Relaxed crystal structures

Y3Ru(PO4)4 (P1), relaxed in r2SCAN:
{"group": "P1", "cell": {"a": 6.272, "b": 6.569, "c": 6.746, "alpha": 90.18, "beta": 90.82, "gamma": 75.6}, "sites": [["Ru", "1a", 0.0747, 0.7087, 0.8534], ["Y", "1a", 0.907, 0.2778, 0.1547], ["Y", "1a", 0.4007, 0.7821, 0.3455], ["Y", "1a", 0.5967, 0.2218, 0.6517], ["P", "1a", 0.8869, 0.7995, 0.3455], ["P", "1a", 0.1148, 0.198, 0.6638], ["P", "1a", 0.6078, 0.6967, 0.8354], ["P", "1a", 0.3865, 0.3025, 0.1573], ["O", "1a", 0.4937, 0.3858, 0.3368], ["O", "1a", 0.5211, 0.6119, 0.6473], ["O", "1a", 0.0058, 0.1141, 0.839], ["O", "1a", 1.0009, 0.8825, 0.1711], ["O", "1a", 0.5654, 0.2538, -0.0005], ["O", "1a", 0.4219, 0.7428, 0.987], ["O", "1a", 0.9354, 0.2484, 0.5011], ["O", "1a", 0.0664, 0.749, 0.5094], ["O", "1a", 0.6838, 0.9721, 0.403], ["O", "1a", 0.3211, 0.0333, 0.5994], ["O", "1a", 0.8123, 0.5249, 0.903], ["O", "1a", 0.1781, 0.4733, 0.1001], ["O", "1a", 0.7138, 0.8811, 0.8007], ["O", "1a", 0.2894, 0.1169, 0.2039], ["O", "1a", 0.7859, 0.6183, 0.2895], ["O", "1a", 0.2122, 0.3855, 0.7147]]}

Y3Ru(PO4)4 (P1), relaxed in HSEsol:
{"group": "P1", "cell": {"a": 6.222, "b": 6.504, "c": 6.686, "alpha": 90.15, "beta": 90.85, "gamma": 75.5}, "sites": [["Ru", "1a", 0.0732, 0.7103, 0.8555], ["Y", "1a", 0.9072, 0.2776, 0.1549], ["Y", "1a", 0.4012, 0.7823, 0.3461], ["Y", "1a", 0.596, 0.2227, 0.6513], ["P", "1a", 0.8876, 0.7997, 0.3468], ["P", "1a", 0.1151, 0.198, 0.6646], ["P", "1a", 0.6075, 0.697, 0.8353], ["P", "1a", 0.3864, 0.3029, 0.1571], ["O", "1a", 0.4934, 0.3872, 0.3373], ["O", "1a", 0.5224, 0.6109, 0.646], ["O", "1a", 0.0072, 0.112, 0.8406], ["O", "1a", 1.0027, 0.8819, 0.1715], ["O", "1a", 0.5663, 0.2545, -0.0011], ["O", "1a", 0.4195, 0.7426, 0.9863], ["O", "1a", 0.9346, 0.2477, 0.5014], ["O", "1a", 0.0667, 0.7507, 0.5124], ["O", "1a", 0.6828, 0.9734, 0.4025], ["O", "1a", 0.3229, 0.0331, 0.5994], ["O", "1a", 0.8134, 0.5251, 0.9043], ["O", "1a", 0.1765, 0.4741, 0.0995], ["O", "1a", 0.7143, 0.8822, 0.8009], ["O", "1a", 0.2891, 0.1164, 0.2042], ["O", "1a", 0.7863, 0.6175, 0.2906], ["O", "1a", 0.2118, 0.3869, 0.716]]}

Y3Pd(PO4)4 (P1), relaxed in r2SCAN:
{"group": "P1", "cell": {"a": 6.242, "b": 6.622, "c": 6.851, "alpha": 92, "beta": 88.71, "gamma": 77.49}, "sites": [["Pd", "1a", 0.1044, 0.6556, 0.9124], ["Y", "1a", 0.8898, 0.2721, 0.1593], ["Y", "1a", 0.415, 0.7816, 0.3634], ["Y", "1a", 0.607, 0.2243, 0.6581], ["P", "1a", 0.8927, 0.7951, 0.3239], ["P", "1a", 0.1074, 0.2245, 0.6637], ["P", "1a", 0.6056, 0.7131, 0.8315], ["P", "1a", 0.3901, 0.2836, 0.1708], ["O", "1a", 0.5001, 0.3671, 0.3453], ["O", "1a", 0.5422, 0.6101, 0.645], ["O", "1a", -0.0219, 0.1635, 0.8352], ["O", "1a", 0.9786, 0.8749, 0.129], ["O", "1a", 0.5591, 0.2693, 0.0026], ["O", "1a", 0.4139, 0.7189, 0.9852], ["O", "1a", 0.9427, 0.2691, 0.4989], ["O", "1a", 0.0804, 0.7496, 0.4621], ["O", "1a", 0.7048, 0.9751, 0.3966], ["O", "1a", 0.311, 0.0591, 0.5994], ["O", "1a", 0.8165, 0.5628, 0.9062], ["O", "1a", 0.1728, 0.4418, 0.135], ["O", "1a", 0.6693, 0.9147, 0.8026], ["O", "1a", 0.3039, 0.0892, 0.2021], ["O", "1a", 0.7763, 0.6179, 0.284], ["O", "1a", 0.219, 0.4088, 0.7194]]}

Y4PtO4(PO4)3 (P1), relaxed in r2SCAN:
{"group": "P1", "cell": {"a": 6.376, "b": 6.922, "c": 6.803, "alpha": 96.44, "beta": 92, "gamma": 71.69}, "sites": [["Y", "1a", 0.093, 0.7184, 0.8477], ["Y", "1a", 0.8218, 0.2419, 0.2004], ["Y", "1a", 0.3389, 0.8214, 0.3429], ["Y", "1a", 0.5784, 0.168, 0.6738], ["Pt", "1a", 0.8871, 0.7135, 0.2995], ["P", "1a", 0.0589, 0.1965, 0.6944], ["P", "1a", 0.5977, 0.6897, 0.8868], ["P", "1a", 0.3378, 0.3079, 0.2024], ["O", "1a", 0.4709, 0.3301, 0.3887], ["O", "1a", 0.5176, 0.5373, 0.7489], ["O", "1a", -0.0605, 0.1335, 0.86], ["O", "1a", 0.9927, 0.8958, 0.1581], ["O", "1a", 0.5032, 0.2324, 0.0288], ["O", "1a", 0.3919, 0.8123, 1.0093], ["O", "1a", 0.892, 0.2094, 0.5254], ["O", "1a", 0.0599, 0.7693, 0.5234], ["O", "1a", 0.6283, 0.9415, 0.3871], ["O", "1a", 0.2812, 0.0288, 0.6401], ["O", "1a", 0.7832, 0.5742, 1.0274], ["O", "1a", 0.1918, 0.5284, 0.1637], ["O", "1a", 0.704, 0.8263, 0.7904], ["O", "1a", 0.1931, 0.1764, 0.2279], ["O", "1a", 0.7046, 0.5633, 0.3766], ["O", "1a", 0.1253, 0.3889, 0.7457]]}

Y4SbO4(PO4)3 (P1), no spin, relaxed in r2SCAN:
{"group": "P1", "cell": {"a": 6.499, "b": 6.668, "c": 6.879, "alpha": 91.15, "beta": 89.7, "gamma": 74.23}, "sites": [["Y", "1a", 0.093, 0.7184, 0.8477], ["Y", "1a", 0.8973, 0.2704, 0.1362], ["Y", "1a", 0.3971, 0.7917, 0.3458], ["Y", "1a", 0.5657, 0.22, 0.6489], ["Sb", "1a", 0.8934, 0.77, 0.333], ["P", "1a", 0.0951, 0.1974, 0.6561], ["P", "1a", 0.6085, 0.6982, 0.842], ["P", "1a", 0.3632, 0.3141, 0.1719], ["O", "1a", 0.4508, 0.3882, 0.3577], ["O", "1a", 0.5106, 0.6024, 0.6713], ["O", "1a", -0.0114, 0.1153, 0.8277], ["O", "1a", 0.9993, 0.9043, 0.1352], ["O", "1a", 0.5381, 0.2745, 0.0123], ["O", "1a", 0.4285, 0.7565, 0.9971], ["O", "1a", 0.9264, 0.2378, 0.4957], ["O", "1a", 0.1048, 0.7448, 0.5182], ["O", "1a", 0.6444, 0.9812, 0.3951], ["O", "1a", 0.3038, 0.0328, 0.5984], ["O", "1a", 0.8122, 0.5392, 0.9119], ["O", "1a", 0.1597, 0.4949, 0.1212], ["O", "1a", 0.6991, 0.8798, 0.7828], ["O", "1a", 0.267, 0.1309, 0.1985], ["O", "1a", 0.7382, 0.5767, 0.2945], ["O", "1a", 0.1849, 0.3805, 0.7166]]}

Y3Mo(PO4)4 (P1), relaxed in r2SCAN:
{"group": "P1", "cell": {"a": 6.267, "b": 6.596, "c": 6.801, "alpha": 90.81, "beta": 89.71, "gamma": 76.37}, "sites": [["Mo", "1a", 0.097, 0.6678, 0.8981], ["Y", "1a", 0.897, 0.2743, 0.1551], ["Y", "1a", 0.4096, 0.7808, 0.3588], ["Y", "1a", 0.6044, 0.2184, 0.6548], ["P", "1a", 0.8898, 0.7979, 0.3352], ["P", "1a", 0.111, 0.2108, 0.6623], ["P", "1a", 0.6083, 0.7046, 0.8336], ["P", "1a", 0.3897, 0.2903, 0.1654], ["O", "1a", 0.4937, 0.3773, 0.3412], ["O", "1a", 0.5361, 0.6063, 0.6475], ["O", "1a", -0.0113, 0.1436, 0.836], ["O", "1a", 0.9874, 0.8761, 0.1458], ["O", "1a", 0.5624, 0.2584, 0.0016], ["O", "1a", 0.416, 0.7316, 0.9844], ["O", "1a", 0.9407, 0.2559, 0.4967], ["O", "1a", 0.0735, 0.7535, 0.485], ["O", "1a", 0.6922, 0.9749, 0.3967], ["O", "1a", 0.3166, 0.0445, 0.601], ["O", "1a", 0.8149, 0.5455, 0.9109], ["O", "1a", 0.1776, 0.4586, 0.1142], ["O", "1a", 0.6939, 0.8964, 0.7974], ["O", "1a", 0.2913, 0.1051, 0.2043], ["O", "1a", 0.7819, 0.6174, 0.2904], ["O", "1a", 0.2126, 0.3979, 0.7148]]}

Y3W(PO4)4 (P1), relaxed in r2SCAN:
{"group": "P1", "cell": {"a": 6.27, "b": 6.597, "c": 6.81, "alpha": 90.83, "beta": 89.53, "gamma": 76.43}, "sites": [["W", "1a", 0.0981, 0.6667, 0.8998], ["Y", "1a", 0.8973, 0.2734, 0.1548], ["Y", "1a", 0.4108, 0.7802, 0.36], ["Y", "1a", 0.6046, 0.2184, 0.6548], ["P", "1a", 0.8901, 0.7979, 0.3342], ["P", "1a", 0.1109, 0.2111, 0.6616], ["P", "1a", 0.6083, 0.704, 0.8332], ["P", "1a", 0.3909, 0.2888, 0.1656], ["O", "1a", 0.4943, 0.3764, 0.3411], ["O", "1a", 0.5385, 0.6049, 0.6469], ["O", "1a", -0.0124, 0.1446, 0.835], ["O", "1a", 0.9868, 0.8766, 0.1443], ["O", "1a", 0.5635, 0.2577, 0.0016], ["O", "1a", 0.4154, 0.73, 0.9839], ["O", "1a", 0.9415, 0.2559, 0.496], ["O", "1a", 0.0742, 0.7534, 0.4825], ["O", "1a", 0.6931, 0.9747, 0.3968], ["O", "1a", 0.3167, 0.0451, 0.6006], ["O", "1a", 0.8148, 0.546, 0.9109], ["O", "1a", 0.179, 0.4567, 0.1143], ["O", "1a", 0.6925, 0.8967, 0.7971], ["O", "1a", 0.2926, 0.1035, 0.2044], ["O", "1a", 0.7823, 0.6173, 0.2896], ["O", "1a", 0.2122, 0.3983, 0.7148]]}

Y3Zr(PO4)4 (P1), relaxed in r2SCAN:
{"group": "P1", "cell": {"a": 6.313, "b": 6.5, "c": 6.763, "alpha": 89.99, "beta": 90.79, "gamma": 75.72}, "sites": [["Zr", "1a", 0.0727, 0.7197, 0.8667], ["Y", "1a", 0.9073, 0.2786, 0.1562], ["Y", "1a", 0.402, 0.7816, 0.3464], ["Y", "1a", 0.5945, 0.2248, 0.6516], ["P", "1a", 0.8871, 0.8012, 0.3482], ["P", "1a", 0.1185, 0.1978, 0.6651], ["P", "1a", 0.6119, 0.6935, 0.8324], ["P", "1a", 0.3864, 0.3031, 0.1572], ["O", "1a", 0.4891, 0.3884, 0.3375], ["O", "1a", 0.5315, 0.6101, 0.6412], ["O", "1a", 0.0195, 0.0987, 0.8397], ["O", "1a", 1.0013, 0.8854, 0.1738], ["O", "1a", 0.5659, 0.2538, 0.002], ["O", "1a", 0.4243, 0.7377, 0.9808], ["O", "1a", 0.937, 0.25, 0.506], ["O", "1a", 0.0629, 0.7518, 0.5121], ["O", "1a", 0.6841, 0.9754, 0.4016], ["O", "1a", 0.3238, 0.0367, 0.5945], ["O", "1a", 0.8136, 0.5188, 0.8996], ["O", "1a", 0.1796, 0.4764, 0.0994], ["O", "1a", 0.7139, 0.8827, 0.8015], ["O", "1a", 0.2882, 0.1164, 0.2019], ["O", "1a", 0.7876, 0.6186, 0.2874], ["O", "1a", 0.2113, 0.3874, 0.7226]]}

Y3Hf(PO4)4 (P1), relaxed in r2SCAN:
{"group": "P1", "cell": {"a": 6.302, "b": 6.48, "c": 6.751, "alpha": 89.8, "beta": 90.59, "gamma": 75.69}, "sites": [["Hf", "1a", 0.0729, 0.7195, 0.8704], ["Y", "1a", 0.907, 0.2775, 0.1582], ["Y", "1a", 0.4012, 0.7819, 0.3477], ["Y", "1a", 0.5955, 0.2254, 0.6525], ["P", "1a", 0.8882, 0.8001, 0.3499], ["P", "1a", 0.1199, 0.1975, 0.6679], ["P", "1a", 0.6127, 0.693, 0.8326], ["P", "1a", 0.3863, 0.3037, 0.1578], ["O", "1a", 0.488, 0.3897, 0.3382], ["O", "1a", 0.5355, 0.6095, 0.6403], ["O", "1a", 0.0233, 0.0938, 0.8425], ["O", "1a", 1.007, 0.8819, 0.1753], ["O", "1a", 0.5669, 0.253, 0.0029], ["O", "1a", 0.4222, 0.7372, 0.9798], ["O", "1a", 0.938, 0.2496, 0.509], ["O", "1a", 0.0612, 0.7512, 0.5163], ["O", "1a", 0.6856, 0.9777, 0.3994], ["O", "1a", 0.3263, 0.0384, 0.5954], ["O", "1a", 0.8146, 0.5175, 0.9005], ["O", "1a", 0.1792, 0.4773, 0.0992], ["O", "1a", 0.7168, 0.882, 0.8028], ["O", "1a", 0.2877, 0.1168, 0.2034], ["O", "1a", 0.7876, 0.6182, 0.2885], ["O", "1a", 0.2098, 0.3894, 0.726]]}

Y4AuO4(PO4)3 (P1), relaxed in r2SCAN:
{"group": "P1", "cell": {"a": 6.458, "b": 6.932, "c": 6.751, "alpha": 91.13, "beta": 90.07, "gamma": 70.96}, "sites": [["Y", "1a", 0.093, 0.7184, 0.8477], ["Y", "1a", 0.8205, 0.2422, 0.1792], ["Y", "1a", 0.3501, 0.821, 0.344], ["Y", "1a", 0.5619, 0.1817, 0.6702], ["Au", "1a", 0.8836, 0.7186, 0.3225], ["P", "1a", 0.0607, 0.1978, 0.6837], ["P", "1a", 0.5889, 0.6713, 0.8584], ["P", "1a", 0.3265, 0.3054, 0.1876], ["O", "1a", 0.4581, 0.3312, 0.3684], ["O", "1a", 0.4686, 0.594, 0.6914], ["O", "1a", -0.0404, 0.102, 0.8502], ["O", "1a", 1.0034, 0.8971, 0.1696], ["O", "1a", 0.492, 0.2443, 0.0142], ["O", "1a", 0.4005, 0.7745, 1.0061], ["O", "1a", 0.8821, 0.2365, 0.5237], ["O", "1a", 0.0852, 0.7709, 0.5186], ["O", "1a", 0.6347, 0.9528, 0.3948], ["O", "1a", 0.282, 0.0378, 0.6209], ["O", "1a", 0.7641, 0.4912, 0.9468], ["O", "1a", 0.1527, 0.5167, 0.1462], ["O", "1a", 0.7044, 0.8254, 0.7957], ["O", "1a", 0.2021, 0.1572, 0.2176], ["O", "1a", 0.6879, 0.5704, 0.3147], ["O", "1a", 0.1344, 0.382, 0.7349]]}
